Relaxed structures from a DFT study of these cases:
- a large monolayer island on the (111) surface of Ir (Fm-3m); unreconstructed, the B step (close-packed, with a triangular microfacet) and the open step along [11-2]
- the A step (close-packed, with a square microfacet) on the (111) surface of Ir (Fm-3m); unreconstructed, one layer high
- the B step (close-packed, with a triangular microfacet) on the (111) surface of Ir (Fm-3m); unreconstructed, one layer high
- the open step along [11-2] on the (111) surface of Ir (Fm-3m); unreconstructed, one layer high

They can include metastable forms, forms that only their symmetry keeps from distorting, and reference structures, such as a clean host or a free molecule. Many lattices were held, and may come from another functional.

A slab (22 Ir atoms), relaxed in PBEsol:
22
Lattice="2.712 0 0 0 6.6431 0 0 0 28.4" pbc="T T F"
Ir 0.678 3.42 6.141
Ir 2.034 5.549 6.85
Ir 0.678 1.104 7.492
Ir 2.034 3.307 8.361
Ir 0.678 5.557 9.151
Ir 2.034 1.113 9.875
Ir 0.678 3.318 10.677
Ir 2.034 5.534 11.464
Ir 0.678 1.109 12.226
Ir 2.034 3.324 13.032
Ir 0.678 5.537 13.817
Ir 2.034 1.107 14.583
Ir 0.678 3.319 15.368
Ir 2.034 5.534 16.174
Ir 0.678 1.109 16.936
Ir 2.034 3.325 17.723
Ir 0.678 5.53 18.525
Ir 2.034 1.086 19.249
Ir 0.678 3.336 20.039
Ir 2.034 5.539 20.908
Ir 0.678 1.095 21.55
Ir 2.034 3.223 22.259

A slab (4 Ir atoms), relaxed in PBEsol:
4
Lattice="2.712 0 0 1.356 2.3487 0 0 0 18.6" pbc="T T F"
Ir 0 0 6.035
Ir 1.356 0.783 8.207
Ir 2.712 1.566 10.393
Ir 0 0 12.565

A slab (5 Ir atoms), relaxed in PBEsol:
5
Lattice="2.712 0 0 1.356 2.3487 0 0 0 20.9" pbc="T T F"
Ir 0 0 6.075
Ir 1.356 0.783 8.241
Ir 2.712 1.566 10.45
Ir 0 0 12.659
Ir 1.356 0.783 14.825

A slab (6 Ir atoms), relaxed in PBEsol:
6
Lattice="2.712 0 0 1.356 2.3487 0 0 0 23.1" pbc="T T F"
Ir 0 0 6.07
Ir 1.356 0.783 8.236
Ir 2.712 1.566 10.438
Ir 0 0 12.662
Ir 1.356 0.783 14.864
Ir 2.712 1.566 17.03

A slab (7 Ir atoms), relaxed in PBEsol:
7
Lattice="2.712 0 0 1.356 2.3487 0 0 0 25.3" pbc="T T F"
Ir 0 0 6.066
Ir 1.356 0.783 8.23
Ir 2.712 1.566 10.431
Ir 0 0 12.65
Ir 1.356 0.783 14.869
Ir 2.712 1.566 17.07
Ir 0 0 19.234

A slab (8 Ir atoms), relaxed in PBEsol:
8
Lattice="2.712 0 0 1.356 2.3487 0 0 0 27.5" pbc="T T F"
Ir 0 0 6.059
Ir 1.356 0.783 8.224
Ir 2.712 1.566 10.423
Ir 0 0 12.643
Ir 1.356 0.783 14.857
Ir 2.712 1.566 17.077
Ir 0 0 19.276
Ir 1.356 0.783 21.441

A slab (9 Ir atoms), relaxed in PBEsol:
9
Lattice="2.712 0 0 1.356 2.3487 0 0 0 29.7" pbc="T T F"
Ir 0 0 6.052
Ir 1.356 0.783 8.217
Ir 2.712 1.566 10.419
Ir 0 0 12.636
Ir 1.356 0.783 14.85
Ir 2.712 1.566 17.064
Ir 0 0 19.281
Ir 1.356 0.783 21.483
Ir 2.712 1.566 23.648

A slab (10 Ir atoms), relaxed in PBEsol:
10
Lattice="2.712 0 0 1.356 2.3487 0 0 0 31.9" pbc="T T F"
Ir 0 0 6.046
Ir 1.356 0.783 8.211
Ir 2.712 1.566 10.412
Ir 0 0 12.631
Ir 1.356 0.783 14.842
Ir 2.712 1.566 17.058
Ir 0 0 19.269
Ir 1.356 0.783 21.488
Ir 2.712 1.566 23.689
Ir 0 0 25.854

A slab (11 Ir atoms), relaxed in PBEsol:
11
Lattice="2.712 0 0 1.356 2.3487 0 0 0 34.1" pbc="T T F"
Ir 0 0 6.04
Ir 1.356 0.783 8.205
Ir 2.712 1.566 10.406
Ir 0 0 12.625
Ir 1.356 0.783 14.838
Ir 2.712 1.566 17.05
Ir 0 0 19.262
Ir 1.356 0.783 21.475
Ir 2.712 1.566 23.694
Ir 0 0 25.895
Ir 1.356 0.783 28.06

A slab (12 Ir atoms), relaxed in PBEsol:
12
Lattice="2.712 0 0 1.356 2.3487 0 0 0 36.4" pbc="T T F"
Ir 0 0 6.083
Ir 1.356 0.783 8.248
Ir 2.712 1.566 10.449
Ir 0 0 12.667
Ir 1.356 0.783 14.881
Ir 2.712 1.566 17.095
Ir 0 0 19.305
Ir 1.356 0.783 21.519
Ir 2.712 1.566 23.733
Ir 0 0 25.951
Ir 1.356 0.783 28.152
Ir 2.712 1.566 30.317

A slab (16 Ir atoms), relaxed in PBEsol:
16
Lattice="2.712 0 0 0 6.6431 0 0 0 23.7" pbc="T T F"
Ir 2.034 3.422 6.138
Ir 0.678 5.548 6.852
Ir 2.034 1.099 7.48
Ir 0.678 3.304 8.353
Ir 2.034 5.552 9.16
Ir 0.678 1.108 9.867
Ir 2.034 3.31 10.664
Ir 0.678 5.528 11.478
Ir 2.034 1.115 12.222
Ir 0.678 3.333 13.036
Ir 2.034 5.535 13.833
Ir 0.678 1.091 14.54
Ir 2.034 3.339 15.347
Ir 0.678 5.544 16.22
Ir 2.034 1.095 16.848
Ir 0.678 3.221 17.562

A slab (30 Ir atoms), relaxed in PBEsol:
30
Lattice="2.712 0 0 1.356 8.892 0 0 0 29" pbc="T T F"
Ir 0.678 2.695 6.163
Ir 2.034 4.873 6.688
Ir 3.39 7.127 7.259
Ir 0.678 0.505 7.715
Ir 2.034 2.76 8.386
Ir 3.39 5.081 8.986
Ir 2.034 7.352 9.546
Ir 2.034 0.719 10.086
Ir 0.678 2.998 10.686
Ir 2.034 5.262 11.3
Ir 3.39 7.542 11.868
Ir 0.678 0.922 12.43
Ir 2.034 3.203 13.037
Ir 3.39 5.481 13.633
Ir 2.034 7.755 14.222
Ir 2.034 1.137 14.778
Ir 0.678 3.411 15.367
Ir 2.034 5.689 15.963
Ir 3.39 7.97 16.57
Ir 0.678 1.35 17.132
Ir 2.034 3.63 17.7
Ir 3.39 5.894 18.314
Ir 2.034 8.173 18.914
Ir 2.034 1.54 19.454
Ir 0.678 3.811 20.014
Ir 2.034 6.132 20.614
Ir 3.39 8.387 21.285
Ir 0.678 1.765 21.741
Ir 2.034 4.019 22.312
Ir 3.39 6.197 22.837

A slab (22 Ir atoms), relaxed in PBEsol:
22
Lattice="2.712 0 0 1.356 8.892 0 0 0 24.3" pbc="T T F"
Ir 2.034 2.914 6.148
Ir 3.39 5.091 6.679
Ir 2.034 7.343 7.256
Ir 2.034 0.718 7.692
Ir 0.678 2.969 8.371
Ir 2.034 5.292 8.975
Ir 3.39 7.561 9.549
Ir 0.678 0.927 10.071
Ir 2.034 3.205 10.67
Ir 3.39 5.472 11.285
Ir 2.034 7.757 11.876
Ir 2.034 1.135 12.424
Ir 0.678 3.42 13.015
Ir 2.034 5.687 13.63
Ir 3.39 7.965 14.229
Ir 0.678 1.331 14.751
Ir 2.034 3.6 15.325
Ir 3.39 5.923 15.929
Ir 2.034 8.174 16.608
Ir 2.034 1.549 17.044
Ir 0.678 3.801 17.621
Ir 2.034 5.978 18.152

A slab (38 Ir atoms), relaxed in PBEsol:
38
Lattice="2.712 0 0 0 11.182 0 0 0 29.2" pbc="T T F"
Ir 0.678 2.261 6.135
Ir 2.034 4.467 6.55
Ir 0.678 6.745 6.999
Ir 2.034 9.051 7.455
Ir 0.678 0.148 7.804
Ir 2.034 2.445 8.354
Ir 0.678 4.788 8.83
Ir 2.034 7.084 9.275
Ir 0.678 9.382 9.732
Ir 2.034 0.494 10.157
Ir 0.678 2.797 10.642
Ir 2.034 5.095 11.119
Ir 0.678 7.395 11.588
Ir 2.034 9.698 12.037
Ir 0.678 0.817 12.488
Ir 2.034 3.122 12.977
Ir 0.678 5.426 13.44
Ir 2.034 7.73 13.909
Ir 0.678 10.036 14.376
Ir 2.034 1.146 14.824
Ir 0.678 3.452 15.291
Ir 2.034 5.756 15.76
Ir 0.678 8.06 16.223
Ir 2.034 10.365 16.712
Ir 0.678 1.484 17.163
Ir 2.034 3.787 17.612
Ir 0.678 6.087 18.081
Ir 2.034 8.385 18.558
Ir 0.678 10.688 19.043
Ir 2.034 1.8 19.468
Ir 0.678 4.098 19.925
Ir 2.034 6.394 20.37
Ir 0.678 8.737 20.846
Ir 2.034 11.034 21.396
Ir 0.678 2.131 21.745
Ir 2.034 4.437 22.201
Ir 0.678 6.715 22.65
Ir 2.034 8.921 23.065

A slab (27 Ir atoms), relaxed in PBEsol:
27
Lattice="2.712 0 0 0 11.182 0 0 0 24.1" pbc="T T F"
Ir 1.356 3.754 6.133
Ir 0 5.96 6.555
Ir 1.356 8.233 7.009
Ir 0 10.534 7.458
Ir 1.356 1.63 7.799
Ir 0 3.924 8.35
Ir 1.356 6.27 8.836
Ir 0 8.568 9.291
Ir 1.356 10.862 9.735
Ir 0 1.972 10.152
Ir 1.356 4.277 10.642
Ir 0 6.575 11.124
Ir 1.356 8.879 11.616
Ir 0 0 12.05
Ir 1.356 2.303 12.484
Ir 0 4.607 12.976
Ir 1.356 6.905 13.458
Ir 0 9.21 13.948
Ir 1.356 0.32 14.365
Ir 0 2.614 14.809
Ir 1.356 4.912 15.264
Ir 0 7.258 15.75
Ir 1.356 9.552 16.301
Ir 0 0.648 16.642
Ir 1.356 2.949 17.091
Ir 0 5.222 17.545
Ir 1.356 7.428 17.967

A slab (46 Ir atoms), relaxed in PBEsol:
46
Lattice="2.712 0 0 1.356 13.4922 0 0 0 29.3" pbc="T T F"
Ir 0.678 1.956 6.113
Ir 2.034 4.177 6.451
Ir 0.678 6.472 6.823
Ir 2.034 8.788 7.203
Ir 3.39 11.098 7.584
Ir 2.034 13.397 7.854
Ir 2.034 2.223 8.323
Ir 0.678 4.58 8.721
Ir 2.034 6.884 9.086
Ir 3.39 9.201 9.462
Ir 2.034 11.524 9.843
Ir 2.034 0.336 10.198
Ir 0.678 2.654 10.602
Ir 2.034 4.969 11.001
Ir 3.39 7.288 11.377
Ir 2.034 9.599 11.765
Ir 3.39 11.918 12.139
Ir 0.678 0.741 12.513
Ir 2.034 3.063 12.921
Ir 0.678 5.38 13.309
Ir 2.034 7.697 13.686
Ir 3.39 10.02 14.073
Ir 2.034 12.336 14.464
Ir 2.034 1.156 14.836
Ir 0.678 3.473 15.227
Ir 2.034 5.795 15.614
Ir 3.39 8.113 15.991
Ir 2.034 10.429 16.379
Ir 3.39 12.751 16.787
Ir 0.678 1.574 17.161
Ir 2.034 3.893 17.535
Ir 0.678 6.204 17.923
Ir 2.034 8.523 18.299
Ir 3.39 10.838 18.698
Ir 2.034 13.156 19.102
Ir 2.034 1.968 19.457
Ir 0.678 4.291 19.838
Ir 2.034 6.608 20.214
Ir 3.39 8.912 20.579
Ir 2.034 11.269 20.977
Ir 2.034 0.095 21.446
Ir 0.678 2.394 21.716
Ir 2.034 4.704 22.097
Ir 3.39 7.02 22.477
Ir 2.034 9.315 22.849
Ir 3.39 11.536 23.187

A slab (33 Ir atoms), relaxed in PBEsol:
33
Lattice="2.712 0 0 1.356 13.4922 0 0 0 24.3" pbc="T T F"
Ir 1.356 3.533 6.109
Ir 2.712 5.754 6.445
Ir 1.356 8.052 6.823
Ir 2.712 10.365 7.211
Ir 1.356 12.67 7.586
Ir 1.356 1.473 7.845
Ir 2.712 3.794 8.319
Ir 1.356 6.15 8.717
Ir 2.712 8.457 9.086
Ir 1.356 10.775 9.477
Ir 2.712 13.094 9.847
Ir 2.712 1.903 10.19
Ir 1.356 4.222 10.599
Ir 2.712 6.54 10.997
Ir 1.356 8.857 11.38
Ir 2.712 11.174 11.791
Ir 0 0 12.15
Ir 1.356 2.319 12.509
Ir 2.712 4.635 12.92
Ir 1.356 6.952 13.303
Ir 2.712 9.27 13.701
Ir 1.356 11.589 14.11
Ir 1.356 0.399 14.453
Ir 2.712 2.717 14.823
Ir 1.356 5.036 15.214
Ir 2.712 7.342 15.583
Ir 1.356 9.699 15.981
Ir 2.712 12.019 16.455
Ir 2.712 0.822 16.714
Ir 1.356 3.128 17.089
Ir 2.712 5.441 17.477
Ir 1.356 7.739 17.855
Ir 2.712 9.959 18.191

A slab (19 Ir atoms), relaxed in PBEsol:
19
Lattice="2.712 0 0 1.356 5.9107 0 0 0 27.8" pbc="T T F"
Ir 1.356 4.104 6.135
Ir 1.356 0.285 6.931
Ir 2.712 2.447 7.678
Ir 1.356 4.668 8.663
Ir 1.356 0.961 9.521
Ir 2.712 3.114 10.374
Ir 1.356 5.282 11.252
Ir 1.356 1.545 12.147
Ir 2.712 3.73 13.015
Ir 0 0 13.9
Ir 1.356 2.18 14.785
Ir 2.712 4.366 15.653
Ir 2.712 0.629 16.548
Ir 1.356 2.797 17.426
Ir 2.712 4.95 18.279
Ir 2.712 1.243 19.137
Ir 1.356 3.464 20.122
Ir 2.712 5.626 20.869
Ir 2.712 1.807 21.665

A slab (14 Ir atoms), relaxed in PBEsol:
14
Lattice="2.712 0 0 1.356 5.9107 0 0 0 23.4" pbc="T T F"
Ir 3.39 3.632 6.128
Ir 2.034 5.726 6.923
Ir 2.034 1.985 7.685
Ir 3.39 4.202 8.66
Ir 0.678 0.494 9.512
Ir 2.034 2.652 10.382
Ir 3.39 4.827 11.256
Ir 0.678 1.084 12.144
Ir 2.034 3.259 13.018
Ir 3.39 5.417 13.888
Ir 0.678 1.709 14.74
Ir 2.034 3.926 15.715
Ir 2.034 0.185 16.477
Ir 0.678 2.279 17.272

A slab (27 Ir atoms), relaxed in PBEsol:
27
Lattice="2.712 0 0 0 8.1361 0 0 0 28.6" pbc="T T F"
Ir 1.356 3.265 6.128
Ir 0 5.436 6.708
Ir 1.356 7.648 7.324
Ir 0 1.779 7.833
Ir 1.356 4.067 8.587
Ir 0 6.347 9.219
Ir 1.356 0.471 9.819
Ir 0 2.714 10.462
Ir 1.356 4.977 11.089
Ir 0 7.228 11.751
Ir 1.356 1.343 12.371
Ir 0 3.612 13.024
Ir 1.356 5.878 13.665
Ir 0 0 14.3
Ir 1.356 2.258 14.935
Ir 0 4.524 15.576
Ir 1.356 6.793 16.229
Ir 0 0.908 16.849
Ir 1.356 3.16 17.511
Ir 0 5.423 18.138
Ir 1.356 7.665 18.781
Ir 0 1.789 19.381
Ir 1.356 4.069 20.013
Ir 0 6.357 20.767
Ir 1.356 0.489 21.276
Ir 0 2.7 21.892
Ir 1.356 4.871 22.472

A slab (20 Ir atoms), relaxed in PBEsol:
20
Lattice="2.712 0 0 0 8.1361 0 0 0 24.1" pbc="T T F"
Ir 0.678 3.039 6.11
Ir 2.034 5.206 6.694
Ir 0.678 7.42 7.306
Ir 2.034 1.552 7.81
Ir 0.678 3.846 8.581
Ir 2.034 6.124 9.208
Ir 0.678 0.248 9.799
Ir 2.034 2.487 10.443
Ir 0.678 4.76 11.086
Ir 2.034 7.015 11.747
Ir 0.678 1.121 12.353
Ir 2.034 3.377 13.014
Ir 0.678 5.649 13.657
Ir 2.034 7.888 14.301
Ir 0.678 2.012 14.892
Ir 2.034 4.29 15.519
Ir 0.678 6.584 16.29
Ir 2.034 0.716 16.794
Ir 0.678 2.93 17.406
Ir 2.034 5.097 17.99

A slab (35 Ir atoms), relaxed in PBEsol:
35
Lattice="2.712 0 0 1.356 10.4158 0 0 0 29" pbc="T T F"
Ir 1.356 2.771 6.153
Ir 2.712 4.976 6.599
Ir 1.356 7.231 7.08
Ir 2.712 9.506 7.565
Ir 2.712 1.368 7.94
Ir 1.356 3.707 8.55
Ir 2.712 6.018 9.049
Ir 1.356 8.306 9.524
Ir 1.356 0.19 10.002
Ir 2.712 2.472 10.503
Ir 1.356 4.767 10.997
Ir 2.712 7.065 11.51
Ir 1.356 9.353 12.009
Ir 1.356 1.222 12.494
Ir 2.712 3.524 12.993
Ir 1.356 5.83 13.518
Ir 2.712 8.123 14.002
Ir 0 0 14.5
Ir 1.356 2.292 14.998
Ir 2.712 4.586 15.482
Ir 1.356 6.892 16.007
Ir 2.712 9.194 16.506
Ir 2.712 1.063 16.991
Ir 1.356 3.351 17.49
Ir 2.712 5.648 18.003
Ir 1.356 7.944 18.497
Ir 2.712 10.226 18.998
Ir 2.712 2.11 19.476
Ir 1.356 4.397 19.951
Ir 2.712 6.708 20.45
Ir 1.356 9.048 21.06
Ir 1.356 0.91 21.435
Ir 2.712 3.184 21.92
Ir 1.356 5.44 22.401
Ir 2.712 7.645 22.847

A slab (25 Ir atoms), relaxed in PBEsol:
25
Lattice="2.712 0 0 1.356 10.4158 0 0 0 24" pbc="T T F"
Ir 1.356 3.829 6.14
Ir 2.712 6.031 6.588
Ir 1.356 8.286 7.076
Ir 1.356 0.151 7.553
Ir 2.712 2.431 7.925
Ir 1.356 4.777 8.548
Ir 2.712 7.082 9.048
Ir 1.356 9.365 9.512
Ir 1.356 1.252 9.994
Ir 2.712 3.534 10.484
Ir 1.356 5.835 11.001
Ir 2.712 8.14 11.519
Ir 0 0 12
Ir 1.356 2.276 12.481
Ir 2.712 4.581 12.999
Ir 1.356 6.882 13.516
Ir 2.712 9.164 14.006
Ir 2.712 1.051 14.488
Ir 1.356 3.334 14.952
Ir 2.712 5.638 15.452
Ir 1.356 7.985 16.075
Ir 2.712 10.265 16.447
Ir 2.712 2.13 16.924
Ir 1.356 4.385 17.412
Ir 2.712 6.586 17.86

A slab (51 Ir atoms), relaxed in PBEsol:
51
Lattice="2.712 0 0 1.356 15.039 0 0 0 29.3" pbc="T T F"
Ir 1.356 2.211 6.127
Ir 2.712 4.443 6.433
Ir 1.356 6.729 6.774
Ir 2.712 9.053 7.109
Ir 1.356 11.35 7.448
Ir 2.712 13.652 7.779
Ir 2.712 0.926 8.002
Ir 1.356 3.304 8.462
Ir 2.712 5.644 8.812
Ir 1.356 7.953 9.134
Ir 2.712 10.268 9.486
Ir 1.356 12.598 9.818
Ir 2.712 14.925 10.138
Ir 2.712 2.194 10.491
Ir 1.356 4.52 10.836
Ir 2.712 6.85 11.203
Ir 1.356 9.172 11.542
Ir 2.712 11.496 11.876
Ir 1.356 13.809 12.229
Ir 1.356 1.083 12.565
Ir 2.712 3.412 12.914
Ir 1.356 5.744 13.272
Ir 2.712 8.069 13.613
Ir 1.356 10.399 13.969
Ir 2.712 12.722 14.304
Ir 0 0 14.65
Ir 1.356 2.317 14.996
Ir 2.712 4.64 15.331
Ir 1.356 6.97 15.687
Ir 2.712 9.295 16.028
Ir 1.356 11.627 16.386
Ir 2.712 13.956 16.735
Ir 2.712 1.23 17.071
Ir 1.356 3.543 17.424
Ir 2.712 5.867 17.758
Ir 1.356 8.189 18.097
Ir 2.712 10.519 18.464
Ir 1.356 12.845 18.809
Ir 1.356 0.114 19.162
Ir 2.712 2.441 19.482
Ir 1.356 4.771 19.814
Ir 2.712 7.086 20.166
Ir 1.356 9.395 20.488
Ir 2.712 11.735 20.838
Ir 1.356 14.113 21.298
Ir 1.356 1.387 21.521
Ir 2.712 3.689 21.852
Ir 1.356 5.986 22.191
Ir 2.712 8.31 22.526
Ir 1.356 10.596 22.867
Ir 2.712 12.828 23.173

A slab (37 Ir atoms), relaxed in PBEsol:
37
Lattice="2.712 0 0 1.356 15.039 0 0 0 24.4" pbc="T T F"
Ir 1.356 3.433 6.089
Ir 2.712 5.668 6.398
Ir 1.356 7.957 6.732
Ir 2.712 10.271 7.08
Ir 1.356 12.569 7.423
Ir 2.712 14.869 7.751
Ir 2.712 2.145 7.968
Ir 1.356 4.526 8.421
Ir 2.712 6.873 8.768
Ir 1.356 9.183 9.112
Ir 2.712 11.493 9.461
Ir 1.356 13.816 9.791
Ir 1.356 1.107 10.106
Ir 2.712 3.42 10.451
Ir 1.356 5.748 10.798
Ir 2.712 8.074 11.166
Ir 1.356 10.405 11.531
Ir 2.712 12.735 11.864
Ir 0 0 12.2
Ir 1.356 2.304 12.536
Ir 2.712 4.634 12.869
Ir 1.356 6.965 13.234
Ir 2.712 9.291 13.602
Ir 1.356 11.619 13.949
Ir 2.712 13.932 14.294
Ir 2.712 1.223 14.609
Ir 1.356 3.546 14.939
Ir 2.712 5.856 15.288
Ir 1.356 8.166 15.632
Ir 2.712 10.513 15.979
Ir 1.356 12.894 16.432
Ir 1.356 0.17 16.649
Ir 2.712 2.47 16.977
Ir 1.356 4.768 17.32
Ir 2.712 7.082 17.668
Ir 1.356 9.371 18.002
Ir 2.712 11.606 18.311

A slab (33 Ir atoms), relaxed in PBEsol:
33
Lattice="4.6974 0 0 -1.5658 5.8587 0 0 0 28.4" pbc="T T F"
Ir 3.146 3.43 6.185
Ir 0.791 4.604 6.619
Ir -1.552 5.843 7.085
Ir 2.366 1.254 7.518
Ir 0.023 2.463 7.992
Ir 2.334 3.752 8.592
Ir -0.011 5.035 9.112
Ir 3.906 0.431 9.603
Ir 1.555 1.686 10.101
Ir 3.904 2.92 10.613
Ir 1.555 4.176 11.116
Ir -0.785 5.436 11.627
Ir 3.133 0.826 12.151
Ir 0.783 2.091 12.665
Ir 3.129 3.349 13.175
Ir 0.78 4.607 13.696
Ir 0 0 14.2
Ir 2.352 1.252 14.704
Ir 0.002 2.51 15.225
Ir 2.348 3.768 15.735
Ir -0.001 5.032 16.249
Ir 3.917 0.423 16.773
Ir 1.577 1.683 17.284
Ir -0.773 2.938 17.787
Ir 1.576 4.173 18.299
Ir -0.774 5.428 18.797
Ir 3.142 0.824 19.288
Ir 0.798 2.107 19.808
Ir 3.108 3.396 20.408
Ir 0.766 4.605 20.882
Ir 4.684 0.016 21.315
Ir 2.34 1.255 21.781
Ir -0.014 2.428 22.215

A slab (23 Ir atoms), relaxed in PBEsol:
23
Lattice="4.6974 0 0 -1.5658 5.8587 0 0 0 23.3" pbc="T T F"
Ir 2.37 3.858 6.194
Ir 0.014 5.026 6.627
Ir 3.936 0.405 7.097
Ir 1.581 1.68 7.536
Ir -0.763 2.888 8.007
Ir 1.55 4.172 8.605
Ir -0.795 5.456 9.123
Ir 3.123 0.848 9.607
Ir 0.768 2.108 10.118
Ir 3.116 3.346 10.628
Ir 0.769 4.609 11.128
Ir 0 0 11.65
Ir 2.362 1.25 12.172
Ir 0.016 2.513 12.672
Ir 2.363 3.75 13.182
Ir 0.009 5.01 13.693
Ir 3.926 0.403 14.177
Ir 1.581 1.687 14.695
Ir 3.894 2.97 15.293
Ir 1.551 4.179 15.764
Ir -0.805 5.454 16.203
Ir 3.118 0.832 16.673
Ir 0.762 2.001 17.106

A slab (49 Ir atoms), relaxed in PBEsol:
49
Lattice="4.6974 0 0 -1.5658 8.4321 0 0 0 29.1" pbc="T T F"
Ir 3.136 2.449 6.179
Ir 0.779 3.667 6.474
Ir 3.126 4.961 6.797
Ir 0.795 6.25 7.143
Ir 3.149 7.521 7.476
Ir 2.361 0.416 7.74
Ir 0.025 1.693 8.081
Ir 2.334 3.045 8.526
Ir -0.017 4.372 8.898
Ir 2.345 5.684 9.246
Ir 0 6.995 9.583
Ir 2.346 8.296 9.914
Ir 1.563 1.166 10.263
Ir 3.912 2.463 10.623
Ir 1.56 3.778 10.976
Ir -0.789 5.083 11.352
Ir 1.558 6.389 11.71
Ir -0.786 7.701 12.048
Ir 3.139 0.572 12.409
Ir 0.79 1.88 12.758
Ir 3.134 3.192 13.111
Ir 0.78 4.509 13.494
Ir 3.127 5.814 13.85
Ir 0.778 7.123 14.202
Ir 0 0 14.55
Ir 2.353 1.309 14.898
Ir 0.005 2.618 15.25
Ir 2.352 3.923 15.606
Ir -0.002 5.24 15.989
Ir 2.342 6.552 16.342
Ir -0.008 7.86 16.691
Ir 3.918 0.732 17.052
Ir 1.573 2.043 17.39
Ir 3.92 3.349 17.748
Ir 1.572 4.654 18.124
Ir -0.781 5.969 18.477
Ir 1.568 7.266 18.837
Ir 0.786 0.136 19.186
Ir 3.131 1.437 19.517
Ir 0.787 2.748 19.854
Ir 3.148 4.06 20.202
Ir 0.798 5.387 20.574
Ir 3.107 6.739 21.019
Ir 0.77 8.016 21.36
Ir -0.017 0.911 21.624
Ir 2.336 2.182 21.957
Ir 0.006 3.471 22.303
Ir 2.352 4.766 22.626
Ir -0.004 5.983 22.921

A slab (35 Ir atoms), relaxed in PBEsol:
35
Lattice="4.6974 0 0 -1.5658 8.4321 0 0 0 24.1" pbc="T T F"
Ir 2.36 3.175 6.172
Ir 0.004 4.399 6.466
Ir 2.351 5.686 6.793
Ir 0.02 6.979 7.134
Ir 2.372 8.248 7.465
Ir 1.582 1.144 7.721
Ir 3.944 2.425 8.07
Ir 1.546 3.784 8.523
Ir -0.802 5.105 8.898
Ir 1.558 6.415 9.245
Ir -0.786 7.728 9.573
Ir 3.129 0.595 9.903
Ir 0.78 1.897 10.25
Ir 3.126 3.191 10.604
Ir 0.768 4.512 10.982
Ir 3.118 5.818 11.352
Ir 0.767 7.127 11.705
Ir 0 0 12.05
Ir 2.365 1.305 12.395
Ir 0.014 2.614 12.748
Ir 2.364 3.92 13.118
Ir 0.005 5.241 13.496
Ir 2.352 6.535 13.85
Ir 0.003 7.837 14.197
Ir 3.917 0.704 14.527
Ir 1.574 2.017 14.855
Ir 3.933 3.327 15.202
Ir 1.586 4.649 15.577
Ir -0.813 6.007 16.03
Ir 1.549 7.288 16.379
Ir 0.76 0.184 16.635
Ir 3.112 1.453 16.966
Ir 0.781 2.746 17.307
Ir 3.127 4.033 17.634
Ir 0.771 5.257 17.928

A slab (65 Ir atoms), relaxed in PBEsol:
65
Lattice="4.6974 0 0 -1.5658 11.0718 0 0 0 29.4" pbc="T T F"
Ir 3.136 1.91 6.184
Ir 0.778 3.133 6.402
Ir 3.123 4.459 6.648
Ir 0.789 5.766 6.917
Ir 3.131 7.066 7.176
Ir 0.791 8.391 7.438
Ir 3.152 9.708 7.694
Ir 0.795 11.052 7.878
Ir 0.022 1.267 8.136
Ir 2.332 2.646 8.492
Ir -0.015 3.99 8.777
Ir 2.343 5.32 9.041
Ir -0.005 6.654 9.305
Ir 2.35 7.977 9.567
Ir 0.005 9.309 9.822
Ir 2.348 10.633 10.078
Ir 1.566 0.885 10.348
Ir 3.916 2.205 10.621
Ir 1.564 3.538 10.896
Ir 3.914 4.871 11.176
Ir 1.561 6.197 11.45
Ir -0.79 7.523 11.726
Ir 1.561 8.851 11.989
Ir -0.784 10.178 12.246
Ir 3.139 0.43 12.525
Ir 0.791 1.76 12.791
Ir 3.137 3.089 13.06
Ir 0.784 4.426 13.35
Ir 3.131 5.755 13.618
Ir 0.778 7.087 13.897
Ir 3.126 8.418 14.167
Ir 0.78 9.744 14.433
Ir 0 0 14.7
Ir 2.352 1.328 14.967
Ir 0.005 2.654 15.233
Ir 2.354 3.985 15.503
Ir 0.001 5.317 15.782
Ir 2.347 6.646 16.05
Ir -0.005 7.983 16.34
Ir 2.341 9.312 16.609
Ir -0.007 10.642 16.875
Ir 3.916 0.894 17.154
Ir 1.571 2.221 17.411
Ir 3.921 3.549 17.674
Ir 1.571 4.875 17.95
Ir -0.783 6.201 18.224
Ir 1.568 7.534 18.504
Ir -0.784 8.867 18.779
Ir 1.565 10.187 19.052
Ir 0.783 0.439 19.322
Ir 3.127 1.763 19.578
Ir 0.782 3.094 19.833
Ir 3.137 4.418 20.095
Ir 0.788 5.752 20.359
Ir 3.147 7.082 20.623
Ir 0.8 8.426 20.908
Ir 3.11 9.805 21.264
Ir 2.336 0.02 21.522
Ir -0.02 1.364 21.706
Ir 2.341 2.681 21.962
Ir 0.001 4.006 22.224
Ir 2.343 5.306 22.483
Ir 0.008 6.613 22.752
Ir 2.353 7.939 22.998
Ir -0.005 9.162 23.216

A slab (47 Ir atoms), relaxed in PBEsol:
47
Lattice="4.6974 0 0 -1.5658 11.0718 0 0 0 24.5" pbc="T T F"
Ir 2.356 2.798 6.17
Ir -0.004 4.031 6.389
Ir 2.347 5.347 6.638
Ir 0.011 6.659 6.904
Ir 2.353 7.954 7.169
Ir 0.016 9.279 7.431
Ir 2.376 10.595 7.686
Ir 1.582 0.869 7.86
Ir 3.938 2.154 8.12
Ir 1.549 3.535 8.474
Ir 3.9 4.88 8.764
Ir 1.555 6.214 9.038
Ir -0.791 7.545 9.3
Ir 1.566 8.866 9.564
Ir -0.778 10.2 9.813
Ir 3.132 0.45 10.069
Ir 0.783 1.772 10.333
Ir 3.131 3.095 10.607
Ir 0.777 4.426 10.883
Ir 3.129 5.758 11.157
Ir 0.77 7.095 11.454
Ir 3.115 8.42 11.727
Ir 0.77 9.749 11.987
Ir 0 0 12.25
Ir 2.362 1.323 12.513
Ir 0.016 2.652 12.773
Ir 2.362 3.977 13.046
Ir 0.002 5.314 13.343
Ir 2.355 6.646 13.617
Ir 0.001 7.977 13.893
Ir 2.348 9.3 14.167
Ir 0 10.622 14.431
Ir 3.91 0.872 14.687
Ir 1.565 2.206 14.936
Ir 3.922 3.527 15.2
Ir 1.576 4.858 15.462
Ir -0.768 6.192 15.736
Ir 1.582 7.537 16.026
Ir -0.807 8.917 16.38
Ir 1.55 10.202 16.64
Ir 0.756 0.477 16.814
Ir 3.116 1.793 17.069
Ir 0.778 3.118 17.331
Ir 3.12 4.413 17.596
Ir 0.784 5.724 17.862
Ir 3.135 7.041 18.111
Ir 0.776 8.274 18.33
